Relaxed surfaces of Zr2AsSe (P4/mmm)

Miller indices refer to the conventional cell with roughly a = 3.9 Å, c = 5.5 Å. A slab's termination, or an adsorbate's site, needn't be the most stable one. Unless it was free, the lattice is the bulk crystal's, which may come from another functional.

A (001) slab (3 As, 3 Se and 6 Zr atoms), relaxed in r2SCAN with the first 4 atoms held:
12
Lattice="3.8651 0 0 0 3.8651 0 0 0 28.6636" pbc="T T F"
Zr 0 0 12.965
Se 1.933 1.933 12.965
As 0 0 15.698
Zr 1.933 1.933 15.698
Se 1.933 1.933 6.851
Zr 0 0 7.608
Zr 1.933 1.933 9.647
As 0 0 10.242
Se 1.933 1.933 18.391
Zr 0 0 18.701
Zr 1.933 1.933 20.997
As 0 0 21.502

A (110) slab (4 As, 4 Se and 8 Zr atoms), relaxed in r2SCAN with the first 8 atoms held:
16
Lattice="5.4661 0 0 0 5.4654 0 0 0 23.1991" pbc="T T F"
Se 0 0 10.233
Zr 2.733 0 10.233
Zr 0 2.733 10.233
As 2.733 2.733 10.233
Zr 0 0 12.966
Se 2.733 0 12.966
As 0 2.733 12.966
Zr 2.733 2.733 12.966
Se 2.733 0 7.247
As 0 2.733 7.297
Zr 0 0 7.696
Zr 2.733 2.733 7.707
Zr 2.733 0 15.503
Zr 0 2.733 15.492
As 2.733 2.733 15.902
Se 0 0 15.953
